Relaxed structures from a DFT study of HfCl4 adsorbed on bare θ-TaN(0001), ending in Ta

They can include metastable forms and reference structures, such as a clean host or a free molecule. Learned potentials proposed many of the starting structures, and made any amorphous part.

A slab (Cl4HfN36Ta48), relaxed in r2SCAN+rVV10 with the first 36 atoms held:
89
Lattice="10.1499 0 0 -5.0749 8.79 0 0 0 30" pbc="T T F"
Ta 0 0 5
Ta 5.075 0 5
Ta 2.537 1.465 5
Ta 7.612 1.465 5
Ta 0 2.93 5
Ta 5.075 2.93 5
Ta -2.537 4.395 5
Ta 2.537 4.395 5
Ta 0 5.86 5
Ta 5.075 5.86 5
Ta -2.537 7.325 5
Ta 2.537 7.325 5
N 3.383 0 6.44
N 8.458 0 6.44
N 0.846 1.465 6.44
N 5.921 1.465 6.44
N -1.692 2.93 6.44
N 3.383 2.93 6.44
N 0.846 4.395 6.44
N 5.921 4.395 6.44
N -1.692 5.86 6.44
N 3.383 5.86 6.44
N -4.229 7.325 6.44
N 0.846 7.325 6.44
Ta 0 0 7.88
Ta 5.075 0 7.88
Ta 2.537 1.465 7.88
Ta 7.612 1.465 7.88
Ta 0 2.93 7.88
Ta 5.075 2.93 7.88
Ta -2.537 4.395 7.88
Ta 2.537 4.395 7.88
Ta 0 5.86 7.88
Ta 5.075 5.86 7.88
Ta -2.537 7.325 7.88
Ta 2.537 7.325 7.88
N 3.382 0 9.326
N 8.459 0.001 9.329
N 0.847 1.458 9.324
N 5.923 1.464 9.325
N 3.385 2.925 9.325
N 8.451 2.928 9.324
N 0.848 4.399 9.315
N 5.922 4.394 9.326
N -1.696 5.859 9.325
N 3.382 5.861 9.322
N 0.847 7.325 9.322
N 5.918 7.327 9.325
Ta 0 2.929 10.742
Ta 2.54 1.459 10.777
Ta 7.61 1.463 10.78
Ta 5.079 2.928 10.771
Ta 2.542 4.395 10.76
Ta 7.606 4.394 10.777
Ta -0.002 5.864 10.76
Ta 5.073 5.861 10.766
Ta -2.541 7.327 10.771
Ta 2.538 7.326 10.77
Ta 0.002 8.789 10.767
Ta 5.075 8.787 10.78
N 0.874 4.444 12.122
N 8.46 0.003 12.216
N 0.858 1.442 12.187
N 5.913 1.46 12.195
N 3.394 2.917 12.199
N 8.432 2.928 12.186
N 5.912 4.397 12.192
N 3.377 5.849 12.184
N -1.708 5.862 12.199
N 0.839 7.314 12.184
N 5.92 7.317 12.195
N -1.685 8.783 12.192
Ta 0.047 3.013 13.502
Ta 5.06 2.893 13.645
Ta 5.067 5.826 13.635
Ta -2.562 7.293 13.645
Ta 2.513 7.283 13.642
Ta -0.026 8.765 13.635
Ta 0.028 -0.001 13.693
Ta 2.551 1.468 13.708
Ta 7.597 1.488 13.692
Ta -2.541 4.408 13.707
Ta 2.548 4.391 13.65
Ta -0.009 5.867 13.65
Cl 3.326 8.693 15.617
Cl 1.48 0.46 15.91
Cl 7.259 2.977 15.904
Hf -0.391 2.264 16.02
Cl 0.455 3.762 17.597

A slab (Cl4HfN36Ta48), relaxed in r2SCAN+rVV10 with the first 36 atoms held:
89
Lattice="10.1499 0 0 -5.0749 8.79 0 0 0 30" pbc="T T F"
Ta 0 0 5
Ta 5.075 0 5
Ta 2.537 1.465 5
Ta 7.612 1.465 5
Ta 0 2.93 5
Ta 5.075 2.93 5
Ta -2.537 4.395 5
Ta 2.537 4.395 5
Ta 0 5.86 5
Ta 5.075 5.86 5
Ta -2.537 7.325 5
Ta 2.537 7.325 5
N 3.383 0 6.44
N 8.458 0 6.44
N 0.846 1.465 6.44
N 5.921 1.465 6.44
N -1.692 2.93 6.44
N 3.383 2.93 6.44
N 0.846 4.395 6.44
N 5.921 4.395 6.44
N -1.692 5.86 6.44
N 3.383 5.86 6.44
N -4.229 7.325 6.44
N 0.846 7.325 6.44
Ta 0 0 7.88
Ta 5.075 0 7.88
Ta 2.537 1.465 7.88
Ta 7.612 1.465 7.88
Ta 0 2.93 7.88
Ta 5.075 2.93 7.88
Ta -2.537 4.395 7.88
Ta 2.537 4.395 7.88
Ta 0 5.86 7.88
Ta 5.075 5.86 7.88
Ta -2.537 7.325 7.88
Ta 2.537 7.325 7.88
N 8.456 0.001 9.325
N 0.844 1.465 9.321
N 5.923 1.464 9.324
N 3.381 2.929 9.325
N 8.457 2.927 9.324
N 0.846 4.395 9.322
N 5.92 4.395 9.326
N -1.691 5.861 9.325
N 3.388 5.858 9.325
N 0.844 7.325 9.321
N 5.919 7.319 9.325
N -1.694 8.789 9.322
Ta 5.075 0.002 10.764
Ta 2.533 1.464 10.764
Ta 7.613 1.462 10.777
Ta -0.003 2.93 10.764
Ta 5.072 2.927 10.765
Ta -2.535 4.395 10.766
Ta 2.54 4.396 10.768
Ta 0.001 5.863 10.764
Ta 5.077 5.855 10.784
Ta -2.541 7.323 10.768
Ta 2.539 7.325 10.764
Ta 5.073 8.787 10.764
N 0.835 1.461 12.177
N 5.939 1.453 12.191
N 3.347 2.927 12.191
N 8.458 2.907 12.192
N 0.847 4.395 12.175
N 5.918 4.394 12.202
N -1.672 5.889 12.191
N 3.392 5.867 12.196
N 0.851 7.329 12.176
N 5.909 7.321 12.196
N -1.695 8.787 12.177
N 3.382 8.789 12.198
Ta 2.503 1.409 13.646
Ta 0.009 2.922 13.627
Ta 5.072 2.914 13.597
Ta -2.527 4.391 13.596
Ta 2.493 4.44 13.64
Ta 0.066 5.86 13.647
Ta 2.546 7.326 13.63
Ta -2.555 7.383 13.642
Ta 0.002 8.778 13.625
Ta 5.067 8.781 13.629
Ta 7.612 1.465 13.745
Ta 5.06 5.882 13.75
Cl 3.307 2.921 15.46
Cl -1.645 5.919 15.462
Hf 6.458 3.465 15.932
Cl 7.646 1.428 16.445
Cl 5.242 5.565 16.405

A slab (Cl4HfN36Ta48), relaxed in rev-vdW-DF2 with the first 36 atoms held:
89
Lattice="10.1844 0 0 -5.0922 8.8199 0 0 0 30.102" pbc="T T F"
Ta 0 0 5.017
Ta 5.092 0 5.017
Ta 2.546 1.47 5.017
Ta 7.638 1.47 5.017
Ta 0 2.94 5.017
Ta 5.092 2.94 5.017
Ta -2.546 4.41 5.017
Ta 2.546 4.41 5.017
Ta 0 5.88 5.017
Ta 5.092 5.88 5.017
Ta -2.546 7.35 5.017
Ta 2.546 7.35 5.017
N 3.394 0 6.462
N 8.487 0 6.462
N 0.849 1.47 6.462
N 5.941 1.47 6.462
N -1.698 2.94 6.462
N 3.395 2.94 6.462
N 0.849 4.41 6.462
N 5.941 4.41 6.462
N -1.698 5.88 6.462
N 3.394 5.88 6.462
N -4.243 7.35 6.462
N 0.849 7.35 6.462
Ta 0 0 7.907
Ta 5.092 0 7.907
Ta 2.546 1.47 7.907
Ta 7.638 1.47 7.907
Ta 0 2.94 7.907
Ta 5.092 2.94 7.907
Ta -2.546 4.41 7.907
Ta 2.546 4.41 7.907
Ta 0 5.88 7.907
Ta 5.092 5.88 7.907
Ta -2.546 7.35 7.907
Ta 2.546 7.35 7.907
N 8.488 0 9.352
N 0.846 1.467 9.353
N 5.938 1.469 9.355
N -1.697 2.939 9.351
N 3.393 2.938 9.355
N 0.853 4.411 9.354
N 5.94 4.409 9.351
N -1.696 5.883 9.352
N 3.393 5.878 9.355
N 5.94 7.348 9.355
N 0.847 7.353 9.354
N -1.695 8.818 9.356
Ta 5.091 -0.001 10.814
Ta 2.544 1.465 10.803
Ta 7.636 1.472 10.803
Ta 0 2.939 10.8
Ta 5.09 2.939 10.804
Ta -2.545 4.411 10.795
Ta 2.547 4.408 10.813
Ta 0.004 5.885 10.804
Ta 5.09 5.88 10.803
Ta -2.543 7.349 10.808
Ta 2.545 7.351 10.804
Ta 5.088 8.816 10.806
N 8.488 0.006 12.224
N 0.81 1.461 12.206
N 5.936 1.472 12.238
N -1.691 2.943 12.214
N 3.385 2.929 12.235
N 0.854 4.416 12.229
N 5.955 4.422 12.208
N -1.69 5.881 12.217
N 3.388 5.883 12.225
N 5.934 7.337 12.234
N 0.85 7.356 12.232
N -1.679 8.808 12.231
Ta 10.164 0.006 13.709
Ta 2.507 1.447 13.654
Ta 7.66 1.501 13.681
Ta 5.12 2.944 13.67
Ta -0.003 2.964 13.684
Ta -2.506 4.424 13.668
Ta 2.527 4.392 13.731
Ta 5.087 5.836 13.686
Ta 0.028 5.893 13.683
Ta -2.563 7.313 13.694
Ta 2.542 7.364 13.674
Ta 5.108 0.023 13.778
Cl -3.406 8.746 15.637
Cl 4.247 4.41 15.712
Hf 3.787 1.879 16.15
Cl -0.052 8.654 16.428
Cl 2.391 2.488 17.96

A slab (Cl4HfN36Ta48), relaxed in vdW-DF2 with the first 36 atoms held:
89
Lattice="10.427 0 0 -5.2135 9.03 0 0 0 30.819" pbc="T T F"
Ta 0 0 5.137
Ta 5.214 0 5.137
Ta 2.606 1.505 5.137
Ta 7.82 1.505 5.137
Ta 0 3.01 5.137
Ta 5.214 3.01 5.137
Ta -2.606 4.515 5.137
Ta 2.606 4.515 5.137
Ta 0 6.02 5.137
Ta 5.213 6.02 5.137
Ta -2.606 7.525 5.137
Ta 2.606 7.525 5.137
N 3.475 0 6.616
N 8.689 0 6.616
N 0.869 1.505 6.616
N 6.083 1.505 6.616
N -1.738 3.01 6.616
N 3.475 3.01 6.616
N 0.869 4.515 6.616
N 6.083 4.515 6.616
N -1.738 6.02 6.616
N 3.475 6.02 6.616
N -4.345 7.525 6.616
N 0.869 7.525 6.616
Ta 0 0 8.095
Ta 5.214 0 8.095
Ta 2.606 1.505 8.095
Ta 7.82 1.505 8.095
Ta 0 3.01 8.095
Ta 5.214 3.01 8.095
Ta -2.606 4.515 8.095
Ta 2.606 4.515 8.095
Ta 0 6.02 8.095
Ta 5.213 6.02 8.095
Ta -2.606 7.525 8.095
Ta 2.606 7.525 8.095
N 8.69 0 9.574
N 0.867 1.502 9.576
N 6.079 1.504 9.577
N -1.737 3.008 9.572
N 3.474 3.007 9.578
N 0.873 4.516 9.576
N 6.082 4.514 9.572
N -1.737 6.023 9.574
N 3.473 6.018 9.576
N 0.867 7.527 9.576
N 6.081 7.523 9.577
N -1.735 9.028 9.58
Ta 5.211 0 11.076
Ta 2.605 1.498 11.067
Ta 7.817 1.507 11.059
Ta 0.002 3.008 11.057
Ta 5.21 3.008 11.062
Ta -2.606 4.516 11.051
Ta 2.608 4.512 11.072
Ta 0.004 6.025 11.061
Ta 5.21 6.019 11.06
Ta -2.604 7.525 11.068
Ta 2.606 7.527 11.06
Ta 5.211 9.026 11.065
N 8.691 0.006 12.506
N 0.833 1.494 12.493
N 6.074 1.511 12.524
N -1.732 3.014 12.493
N 3.462 2.995 12.527
N 0.879 4.521 12.512
N 6.095 4.527 12.485
N -1.733 6.022 12.5
N 3.469 6.024 12.504
N 0.871 7.531 12.515
N 6.076 7.507 12.517
N -1.72 9.021 12.523
Ta 10.392 0.011 14.046
Ta 2.571 1.493 14.01
Ta 7.846 1.54 14.007
Ta -0.006 3.036 14.011
Ta 5.256 3.013 14.001
Ta -2.564 4.529 13.995
Ta 0.032 6.033 14.01
Ta 5.212 5.975 14.014
Ta -2.622 7.47 14.031
Ta 2.6 7.539 14
Ta 5.231 0.018 14.12
Ta 2.573 4.502 14.066
Cl -3.557 8.885 16.048
Cl 4.36 4.538 16.168
Hf 3.913 1.948 16.556
Cl -0.039 8.903 16.897
Cl 2.438 2.493 18.379

A slab (Cl4HfN36Ta48), relaxed in rev-vdW-DF2 with the first 36 atoms held:
89
Lattice="10.1844 0 0 -5.0922 8.8199 0 0 0 30.102" pbc="T T F"
Ta 0 0 5.017
Ta 5.092 0 5.017
Ta 2.546 1.47 5.017
Ta 7.638 1.47 5.017
Ta 0 2.94 5.017
Ta 5.092 2.94 5.017
Ta -2.546 4.41 5.017
Ta 2.546 4.41 5.017
Ta 0 5.88 5.017
Ta 5.092 5.88 5.017
Ta -2.546 7.35 5.017
Ta 2.546 7.35 5.017
N 3.394 0 6.462
N 8.487 0 6.462
N 0.849 1.47 6.462
N 5.941 1.47 6.462
N -1.698 2.94 6.462
N 3.395 2.94 6.462
N 0.849 4.41 6.462
N 5.941 4.41 6.462
N -1.698 5.88 6.462
N 3.394 5.88 6.462
N -4.243 7.35 6.462
N 0.849 7.35 6.462
Ta 0 0 7.907
Ta 5.092 0 7.907
Ta 2.546 1.47 7.907
Ta 7.638 1.47 7.907
Ta 0 2.94 7.907
Ta 5.092 2.94 7.907
Ta -2.546 4.41 7.907
Ta 2.546 4.41 7.907
Ta 0 5.88 7.907
Ta 5.092 5.88 7.907
Ta -2.546 7.35 7.907
Ta 2.546 7.35 7.907
N 3.393 -0.001 9.353
N 8.485 0.002 9.357
N 0.847 1.471 9.353
N 5.943 1.47 9.356
N 3.393 2.94 9.356
N 8.486 2.937 9.356
N 0.85 4.411 9.353
N 5.94 4.41 9.358
N -1.697 5.881 9.356
N 3.4 5.879 9.357
N 5.939 7.345 9.357
N 0.848 7.351 9.353
Ta 5.092 0.003 10.801
Ta 2.542 1.47 10.799
Ta 7.639 1.467 10.813
Ta -0.003 2.941 10.801
Ta 5.089 2.937 10.802
Ta -2.543 4.411 10.802
Ta 2.548 4.412 10.803
Ta 0.001 5.884 10.799
Ta 5.095 5.874 10.821
Ta -2.55 7.349 10.804
Ta 2.549 7.35 10.802
Ta 5.09 8.817 10.801
N 8.486 0 12.239
N 0.838 1.466 12.217
N 5.961 1.46 12.232
N 3.357 2.937 12.227
N 8.485 2.917 12.232
N 0.85 4.412 12.217
N 5.938 4.41 12.249
N -1.677 5.911 12.228
N 3.404 5.885 12.239
N 5.93 7.345 12.239
N 0.855 7.356 12.217
N -1.701 8.818 12.218
Ta 5.08 2.921 13.644
Ta -2.528 4.413 13.643
Ta 2.509 1.412 13.688
Ta 0.006 2.931 13.67
Ta 2.503 4.452 13.683
Ta 0.069 5.881 13.688
Ta -2.561 7.407 13.684
Ta 2.554 7.354 13.674
Ta 0.004 8.811 13.669
Ta 5.082 8.813 13.673
Ta 7.636 1.475 13.78
Ta 5.079 5.898 13.795
Cl 3.302 2.924 15.513
Cl -1.64 5.949 15.514
Hf 6.462 3.504 15.976
Cl 5.237 5.622 16.422
Cl 7.666 1.447 16.465

A slab (Cl4HfN36Ta48), relaxed in vdW-DF2 with the first 36 atoms held:
89
Lattice="10.427 0 0 -5.2135 9.03 0 0 0 30.819" pbc="T T F"
Ta 0 0 5.137
Ta 5.214 0 5.137
Ta 2.606 1.505 5.137
Ta 7.82 1.505 5.137
Ta 0 3.01 5.137
Ta 5.214 3.01 5.137
Ta -2.606 4.515 5.137
Ta 2.606 4.515 5.137
Ta 0 6.02 5.137
Ta 5.213 6.02 5.137
Ta -2.606 7.525 5.137
Ta 2.606 7.525 5.137
N 3.475 0 6.616
N 8.689 0 6.616
N 0.869 1.505 6.616
N 6.083 1.505 6.616
N -1.738 3.01 6.616
N 3.475 3.01 6.616
N 0.869 4.515 6.616
N 6.083 4.515 6.616
N -1.738 6.02 6.616
N 3.475 6.02 6.616
N -4.345 7.525 6.616
N 0.869 7.525 6.616
Ta 0 0 8.095
Ta 5.214 0 8.095
Ta 2.606 1.505 8.095
Ta 7.82 1.505 8.095
Ta 0 3.01 8.095
Ta 5.214 3.01 8.095
Ta -2.606 4.515 8.095
Ta 2.606 4.515 8.095
Ta 0 6.02 8.095
Ta 5.213 6.02 8.095
Ta -2.606 7.525 8.095
Ta 2.606 7.525 8.095
N 3.473 -0.001 9.575
N 8.687 0.001 9.579
N 0.867 1.506 9.575
N 6.084 1.505 9.579
N 3.474 3.01 9.579
N 8.688 3.008 9.579
N 0.87 4.516 9.575
N 6.082 4.515 9.582
N -1.738 6.02 9.579
N 3.481 6.018 9.58
N 0.867 7.526 9.575
N 6.081 7.519 9.58
Ta 5.212 0.003 11.057
Ta 2.602 1.506 11.057
Ta 7.821 1.503 11.072
Ta -0.002 3.012 11.058
Ta 5.211 3.007 11.063
Ta -2.604 4.515 11.063
Ta 2.611 4.517 11.062
Ta 0 6.024 11.057
Ta 5.217 6.012 11.082
Ta -2.612 7.522 11.063
Ta 2.609 7.525 11.057
Ta 5.211 9.027 11.057
N 8.687 0 12.522
N 0.859 1.501 12.498
N 6.101 1.497 12.518
N 3.441 3.007 12.518
N 8.686 2.988 12.519
N 0.875 4.525 12.499
N 6.085 4.506 12.542
N -1.72 6.048 12.518
N 3.484 6.025 12.524
N 0.874 7.53 12.498
N 6.072 7.52 12.524
N -1.751 9.029 12.5
Ta 2.56 1.434 14.021
Ta 0.001 2.998 13.994
Ta 5.204 2.991 13.989
Ta -2.59 4.514 13.987
Ta 2.553 4.568 14.016
Ta 0.085 6.024 14.021
Ta 2.617 7.53 13.999
Ta -2.626 7.596 14.018
Ta 0.007 9.024 13.994
Ta 5.201 9.021 13.999
Ta 7.823 1.498 14.114
Ta 5.193 6.05 14.136
Cl 3.323 2.985 15.918
Cl -1.642 6.137 15.921
Hf 6.62 3.58 16.38
Cl 7.83 1.501 16.944
Cl 5.381 5.726 16.887
